Relaxed structures from a DFT study of MeOH adsorbed on W(110), with half a layer of O in threefold hollows (2×1)

They can include metastable forms and reference structures, such as a clean host or a free molecule. Learned potentials proposed many of the starting structures, and made any amorphous part.

A slab (CH4O9W64), relaxed in r2SCAN+rVV10 with the first 32 atoms held:
78
Lattice="10.9511 0 0 -3.6504 10.3248 0 0 0 25" pbc="T T F"
W 0.913 1.291 5
W 3.65 1.291 5
W 6.388 1.291 5
W 9.126 1.291 5
W 0 3.872 5
W 2.738 3.872 5
W 5.476 3.872 5
W 8.213 3.872 5
W -0.913 6.453 5
W 1.825 6.453 5
W 4.563 6.453 5
W 7.301 6.453 5
W -1.825 9.034 5
W 0.913 9.034 5
W 3.65 9.034 5
W 6.388 9.034 5
W 0 0 7.235
W 2.738 0 7.235
W 5.476 0 7.235
W 8.213 0 7.235
W -0.913 2.581 7.235
W 1.825 2.581 7.235
W 4.563 2.581 7.235
W 7.301 2.581 7.235
W -1.825 5.162 7.235
W 0.913 5.162 7.235
W 3.65 5.162 7.235
W 6.388 5.162 7.235
W -2.738 7.744 7.235
W 0 7.744 7.235
W 2.738 7.744 7.235
W 5.476 7.744 7.235
W 0.903 1.301 9.495
W 3.632 1.297 9.455
W 6.375 1.301 9.5
W 9.104 1.306 9.462
W -0.01 3.88 9.497
W 2.725 3.889 9.474
W 5.456 3.892 9.506
W 8.192 3.882 9.458
W -0.92 6.462 9.494
W 1.822 6.457 9.471
W 4.555 6.465 9.507
W 7.283 6.467 9.456
W -1.834 9.043 9.497
W 0.896 9.043 9.458
W 3.642 9.046 9.497
W 6.374 9.057 9.451
W 4.456 2.644 11.646
W 5.377 0.077 11.667
W 10.849 0.087 11.658
W 1.827 2.542 11.699
W 7.303 2.56 11.721
W 9.926 2.66 11.665
W 0.9 5.126 11.701
W 6.399 5.14 11.705
W 9.009 5.248 11.657
W 0.021 7.714 11.713
W 5.5 7.735 11.694
W 2.646 7.823 11.651
W 8.124 7.831 11.653
W -0.896 10.293 11.713
W 4.573 10.306 11.716
W 3.516 5.192 11.79
O 1.336 0.898 12.856
O 6.801 0.906 12.865
O 0.422 3.478 12.862
O 5.88 3.487 12.87
O -0.489 6.058 12.853
O 5.104 6.151 12.89
O -1.4 8.645 12.857
O 4.08 8.649 12.851
O 3.289 4.99 14.028
H 4.119 5.43 14.289
H 1.978 3.549 14.659
H 3.699 3.072 14.752
C 2.983 3.883 14.902
H 3.016 4.236 15.932

A slab (CH4O9W64), relaxed in r2SCAN+rVV10 with the first 32 atoms held:
78
Lattice="10.9511 0 0 -3.6504 10.3248 0 0 0 25" pbc="T T F"
W 0.913 1.291 5
W 3.65 1.291 5
W 6.388 1.291 5
W 9.126 1.291 5
W 0 3.872 5
W 2.738 3.872 5
W 5.476 3.872 5
W 8.213 3.872 5
W -0.913 6.453 5
W 1.825 6.453 5
W 4.563 6.453 5
W 7.301 6.453 5
W -1.825 9.034 5
W 0.913 9.034 5
W 3.65 9.034 5
W 6.388 9.034 5
W 0 0 7.235
W 2.738 0 7.235
W 5.476 0 7.235
W 8.213 0 7.235
W -0.913 2.581 7.235
W 1.825 2.581 7.235
W 4.563 2.581 7.235
W 7.301 2.581 7.235
W -1.825 5.162 7.235
W 0.913 5.162 7.235
W 3.65 5.162 7.235
W 6.388 5.162 7.235
W -2.738 7.744 7.235
W 0 7.744 7.235
W 2.738 7.744 7.235
W 5.476 7.744 7.235
W 0.903 1.303 9.499
W 3.63 1.301 9.461
W 6.378 1.297 9.493
W 9.11 1.302 9.457
W -0.018 3.891 9.509
W 2.721 3.884 9.462
W 5.465 3.877 9.498
W 8.195 3.885 9.466
W -0.92 6.464 9.506
W 1.808 6.463 9.462
W 4.562 6.457 9.501
W 7.286 6.46 9.466
W -1.832 9.048 9.489
W 0.897 9.049 9.46
W 3.64 9.042 9.498
W 6.368 9.047 9.452
W 8.12 7.86 11.622
W 5.375 0.083 11.661
W 10.854 0.086 11.665
W 7.304 2.54 11.693
W 1.838 2.558 11.718
W 4.465 2.666 11.659
W 9.937 2.662 11.668
W 0.929 5.14 11.721
W 6.412 5.162 11.744
W 9.035 5.217 11.704
W 3.558 5.252 11.666
W 0.014 7.713 11.716
W 5.493 7.724 11.713
W 2.644 7.823 11.663
W -0.899 10.303 11.715
W 4.582 10.295 11.712
O 1.335 0.907 12.863
O 6.817 0.897 12.854
O 0.426 3.484 12.868
O 5.909 3.452 12.877
O -0.465 6.078 12.885
O 4.988 6.079 12.88
O -1.395 8.643 12.859
O 4.076 8.649 12.861
O 7.743 5.198 13.763
H 7.517 4.32 14.112
H 8.192 7.079 14.454
C 7.676 6.196 14.824
H 6.632 6.416 15.038
H 8.197 5.808 15.697

A slab (CH4O9W64), relaxed in r2SCAN+rVV10 with the first 32 atoms held:
78
Lattice="10.9511 0 0 -3.6504 10.3248 0 0 0 25" pbc="T T F"
W 0.913 1.291 5
W 3.65 1.291 5
W 6.388 1.291 5
W 9.126 1.291 5
W 0 3.872 5
W 2.738 3.872 5
W 5.476 3.872 5
W 8.213 3.872 5
W -0.913 6.453 5
W 1.825 6.453 5
W 4.563 6.453 5
W 7.301 6.453 5
W -1.825 9.034 5
W 0.913 9.034 5
W 3.65 9.034 5
W 6.388 9.034 5
W 0 0 7.235
W 2.738 0 7.235
W 5.476 0 7.235
W 8.213 0 7.235
W -0.913 2.581 7.235
W 1.825 2.581 7.235
W 4.563 2.581 7.235
W 7.301 2.581 7.235
W -1.825 5.162 7.235
W 0.913 5.162 7.235
W 3.65 5.162 7.235
W 6.388 5.162 7.235
W -2.738 7.744 7.235
W 0 7.744 7.235
W 2.738 7.744 7.235
W 5.476 7.744 7.235
W 0.903 1.301 9.496
W 3.631 1.299 9.459
W 6.375 1.301 9.5
W 9.104 1.305 9.462
W -0.01 3.879 9.495
W 2.727 3.888 9.475
W 5.455 3.891 9.508
W 8.193 3.881 9.457
W -0.921 6.462 9.492
W 1.822 6.457 9.47
W 4.555 6.464 9.508
W 7.284 6.467 9.455
W -1.834 9.043 9.497
W 0.896 9.044 9.457
W 3.643 9.047 9.496
W 6.373 9.056 9.451
W 2.647 7.827 11.649
W 5.377 0.079 11.667
W 10.85 0.085 11.659
W 1.83 2.545 11.706
W 4.458 2.649 11.658
W 7.306 2.558 11.718
W 9.927 2.658 11.662
W 0.896 5.125 11.689
W 6.404 5.139 11.704
W 9.011 5.247 11.655
W 0.021 7.714 11.711
W 5.5 7.734 11.694
W 8.126 7.831 11.653
W -0.895 10.294 11.714
W 4.573 10.304 11.716
W 3.516 5.21 11.79
O 1.333 0.897 12.854
O 6.802 0.905 12.863
O 0.421 3.473 12.859
O 5.886 3.49 12.864
O -0.485 6.056 12.856
O 5.114 6.141 12.892
O -1.398 8.645 12.857
O 4.082 8.645 12.856
O 3.28 5.018 14.04
H 4.055 5.556 14.286
H 1.396 4.554 14.697
H 1.8 6.288 14.795
C 2.175 5.272 14.935
H 2.518 5.126 15.958

A slab (CH4O9W64), relaxed in r2SCAN+rVV10 with the first 32 atoms held:
78
Lattice="10.9511 0 0 -3.6504 10.3248 0 0 0 25" pbc="T T F"
W 0.913 1.291 5
W 3.65 1.291 5
W 6.388 1.291 5
W 9.126 1.291 5
W 0 3.872 5
W 2.738 3.872 5
W 5.476 3.872 5
W 8.213 3.872 5
W -0.913 6.453 5
W 1.825 6.453 5
W 4.563 6.453 5
W 7.301 6.453 5
W -1.825 9.034 5
W 0.913 9.034 5
W 3.65 9.034 5
W 6.388 9.034 5
W 0 0 7.235
W 2.738 0 7.235
W 5.476 0 7.235
W 8.213 0 7.235
W -0.913 2.581 7.235
W 1.825 2.581 7.235
W 4.563 2.581 7.235
W 7.301 2.581 7.235
W -1.825 5.162 7.235
W 0.913 5.162 7.235
W 3.65 5.162 7.235
W 6.388 5.162 7.235
W -2.738 7.744 7.235
W 0 7.744 7.235
W 2.738 7.744 7.235
W 5.476 7.744 7.235
W 0.902 1.303 9.499
W 3.63 1.301 9.461
W 6.378 1.296 9.493
W 9.109 1.302 9.458
W -0.018 3.891 9.509
W 2.721 3.884 9.461
W 5.466 3.876 9.499
W 8.195 3.885 9.466
W -0.919 6.465 9.505
W 1.808 6.464 9.462
W 4.562 6.457 9.501
W 7.286 6.459 9.466
W -1.831 9.048 9.489
W 0.897 9.049 9.46
W 3.64 9.042 9.498
W 6.368 9.047 9.452
W 8.121 7.86 11.622
W 5.375 0.083 11.661
W 10.853 0.087 11.665
W 7.303 2.538 11.695
W 1.836 2.558 11.718
W 4.463 2.663 11.659
W 9.935 2.662 11.67
W 0.928 5.14 11.72
W 6.405 5.153 11.741
W 9.032 5.22 11.707
W 3.555 5.252 11.665
W 0.014 7.713 11.716
W 5.493 7.722 11.713
W 2.644 7.822 11.663
W -0.9 10.303 11.715
W 4.582 10.294 11.713
O 1.335 0.907 12.864
O 6.816 0.895 12.856
O 0.424 3.484 12.87
O 5.905 3.452 12.872
O -0.459 6.078 12.889
O 4.988 6.078 12.877
O -1.395 8.644 12.858
O 4.076 8.648 12.861
O 7.804 5.212 13.748
H 7.746 4.316 14.118
H 7.576 7.158 14.355
C 7.835 6.204 14.814
H -2.111 6.246 15.226
H 7.089 5.938 15.56

A slab (CH4O9W64), relaxed in rev-vdW-DF2 with the first 32 atoms held:
78
Lattice="10.9873 0 0 -3.6624 10.3589 0 0 0 25.0825" pbc="T T F"
W 0.916 1.295 5.017
W 3.662 1.295 5.017
W 6.409 1.295 5.017
W 9.156 1.295 5.017
W 0 3.885 5.017
W 2.747 3.885 5.017
W 5.494 3.885 5.017
W 8.24 3.885 5.017
W -0.916 6.474 5.017
W 1.831 6.474 5.017
W 4.578 6.474 5.017
W 7.325 6.474 5.017
W -1.831 9.064 5.017
W 0.916 9.064 5.017
W 3.662 9.064 5.017
W 6.409 9.064 5.017
W 0 0 7.259
W 2.747 0 7.259
W 5.494 0 7.259
W 8.24 0 7.259
W -0.916 2.59 7.259
W 1.831 2.59 7.259
W 4.578 2.59 7.259
W 7.325 2.59 7.259
W -1.831 5.179 7.259
W 0.916 5.179 7.259
W 3.662 5.179 7.259
W 6.409 5.179 7.259
W -2.747 7.77 7.259
W 0 7.77 7.259
W 2.747 7.77 7.259
W 5.494 7.77 7.259
W 0.905 1.305 9.524
W 3.643 1.303 9.484
W 6.395 1.305 9.529
W 9.133 1.312 9.491
W -0.011 3.892 9.525
W 2.734 3.904 9.502
W 5.474 3.905 9.535
W 8.218 3.896 9.487
W -0.924 6.483 9.523
W 1.827 6.48 9.499
W 4.568 6.485 9.538
W 7.306 6.49 9.485
W -1.841 9.073 9.526
W 0.899 9.075 9.486
W 3.654 9.076 9.526
W 6.394 9.088 9.479
W 5.39 0.085 11.704
W 10.881 0.094 11.696
W 1.826 2.556 11.732
W 4.466 2.659 11.685
W 9.954 2.675 11.701
W 0.895 5.147 11.73
W 6.414 5.161 11.737
W 9.034 5.272 11.695
W 0.016 7.744 11.745
W 5.512 7.766 11.726
W 2.651 7.856 11.688
W 8.147 7.865 11.689
W -0.904 10.333 11.745
W 4.583 10.345 11.747
W 7.321 2.573 11.752
W 3.519 5.215 11.825
O 1.342 0.905 12.902
O 6.827 0.913 12.909
O 0.423 3.494 12.906
O 5.905 3.503 12.914
O -0.489 6.083 12.898
O 5.123 6.175 12.934
O -1.401 8.678 12.901
O 4.096 8.682 12.896
O 3.273 5.057 14.079
H 4.12 5.5 14.324
H 1.946 3.628 14.742
H 3.678 3.14 14.843
C 2.961 3.964 14.978
H 2.998 4.342 16.009

A slab (CH4O9W64), relaxed in vdW-DF2 with the first 32 atoms held:
78
Lattice="11.2424 0 0 -3.7475 10.5994 0 0 0 25.665" pbc="T T F"
W 0.937 1.325 5.133
W 3.747 1.325 5.133
W 6.558 1.325 5.133
W 9.369 1.325 5.133
W 0 3.975 5.133
W 2.811 3.975 5.133
W 5.622 3.975 5.133
W 8.431 3.975 5.133
W -0.937 6.625 5.133
W 1.873 6.625 5.133
W 4.684 6.625 5.133
W 7.495 6.625 5.133
W -1.874 9.274 5.133
W 0.937 9.274 5.133
W 3.747 9.274 5.133
W 6.558 9.274 5.133
W 0 0 7.428
W 2.811 0 7.428
W 5.622 0 7.428
W 8.431 0 7.428
W -0.937 2.65 7.428
W 1.873 2.65 7.428
W 4.684 2.65 7.428
W 7.495 2.65 7.428
W -1.874 5.299 7.428
W 0.937 5.299 7.428
W 3.747 5.299 7.428
W 6.558 5.299 7.428
W -2.811 7.95 7.428
W 0 7.95 7.428
W 2.811 7.95 7.428
W 5.622 7.95 7.428
W 0.929 1.335 9.748
W 3.728 1.333 9.706
W 9.346 1.342 9.713
W -0.009 3.983 9.75
W 2.798 3.995 9.724
W 8.409 3.986 9.708
W -0.943 6.634 9.747
W 1.869 6.631 9.72
W 7.477 6.64 9.706
W 0.92 9.285 9.708
W 6.542 9.298 9.7
W 6.547 1.335 9.754
W 5.604 3.995 9.76
W 4.676 6.634 9.765
W -1.881 9.284 9.751
W 3.741 9.287 9.751
W 5.506 0.086 11.978
W 11.124 0.094 11.969
W 1.887 2.604 12.009
W 7.511 2.621 12.03
W 4.56 2.72 11.96
W 10.177 2.736 11.976
W 0.933 5.256 12.006
W 6.584 5.27 12.015
W 9.235 5.391 11.968
W 0.034 7.915 12.023
W 5.659 7.934 12.006
W 2.702 8.038 11.963
W 8.327 8.047 11.963
W -0.906 10.563 12.024
W 4.708 10.574 12.026
W 3.588 5.336 12.094
O 1.376 0.914 13.181
O 6.989 0.92 13.189
O 0.44 3.562 13.187
O 6.045 3.571 13.193
O -0.496 6.212 13.177
O 5.243 6.301 13.209
O -1.43 8.867 13.181
O 4.193 8.87 13.176
O 3.337 5.192 14.461
H 4.184 5.608 14.721
H 1.976 3.788 15.136
H 3.686 3.284 15.303
C 2.979 4.11 15.399
H 2.993 4.516 16.409

A slab (CH4O9W64), relaxed in RPBE with the first 32 atoms held:
78
Lattice="11.0749 0 0 -3.6916 10.4415 0 0 0 25.2825" pbc="T T F"
W 0.923 1.306 5.056
W 3.691 1.306 5.056
W 6.46 1.306 5.056
W 9.229 1.306 5.056
W 0 3.916 5.056
W 2.769 3.916 5.056
W 5.538 3.916 5.056
W 8.306 3.916 5.056
W -0.923 6.526 5.056
W 1.846 6.526 5.056
W 4.615 6.526 5.056
W 7.383 6.526 5.056
W -1.846 9.136 5.056
W 0.923 9.136 5.056
W 3.691 9.136 5.056
W 6.46 9.136 5.056
W 0 0 7.317
W 2.769 0 7.317
W 5.538 0 7.317
W 8.306 0 7.317
W -0.923 2.61 7.317
W 1.846 2.61 7.317
W 4.615 2.61 7.317
W 7.384 2.61 7.317
W -1.846 5.22 7.317
W 0.923 5.22 7.317
W 3.691 5.22 7.317
W 6.46 5.22 7.317
W -2.769 7.831 7.317
W 0 7.831 7.317
W 2.769 7.831 7.317
W 5.538 7.831 7.317
W 0.913 1.316 9.601
W 3.672 1.315 9.564
W 6.447 1.315 9.605
W 9.207 1.321 9.567
W -0.01 3.924 9.602
W 2.755 3.934 9.581
W 5.519 3.934 9.612
W 8.284 3.927 9.563
W -0.931 6.535 9.6
W 1.839 6.533 9.577
W 4.603 6.535 9.619
W 7.364 6.541 9.562
W -1.855 9.146 9.603
W 0.905 9.148 9.564
W 3.683 9.148 9.603
W 6.444 9.158 9.557
W 5.436 0.088 11.792
W 10.971 0.093 11.784
W 1.844 2.576 11.83
W 7.384 2.588 11.843
W 4.506 2.688 11.781
W 10.039 2.695 11.788
W 0.905 5.187 11.827
W 6.471 5.198 11.831
W 9.112 5.313 11.782
W 0.015 7.804 11.838
W 5.557 7.82 11.824
W 2.674 7.924 11.777
W 8.214 7.927 11.779
W -0.91 10.413 11.839
W 4.621 10.422 11.841
W 3.556 5.266 11.904
O 1.358 0.905 13.006
O 6.889 0.911 13.012
O 0.431 3.515 13.008
O 5.968 3.523 13.016
O -0.488 6.126 13.002
O 5.161 6.204 13.035
O -1.408 8.74 13.006
O 4.135 8.744 13.003
O 3.208 5.217 14.323
H 4.061 5.654 14.521
H 1.958 3.768 15.094
H 3.706 3.387 15.261
C 2.947 4.181 15.312
H 2.941 4.637 16.312
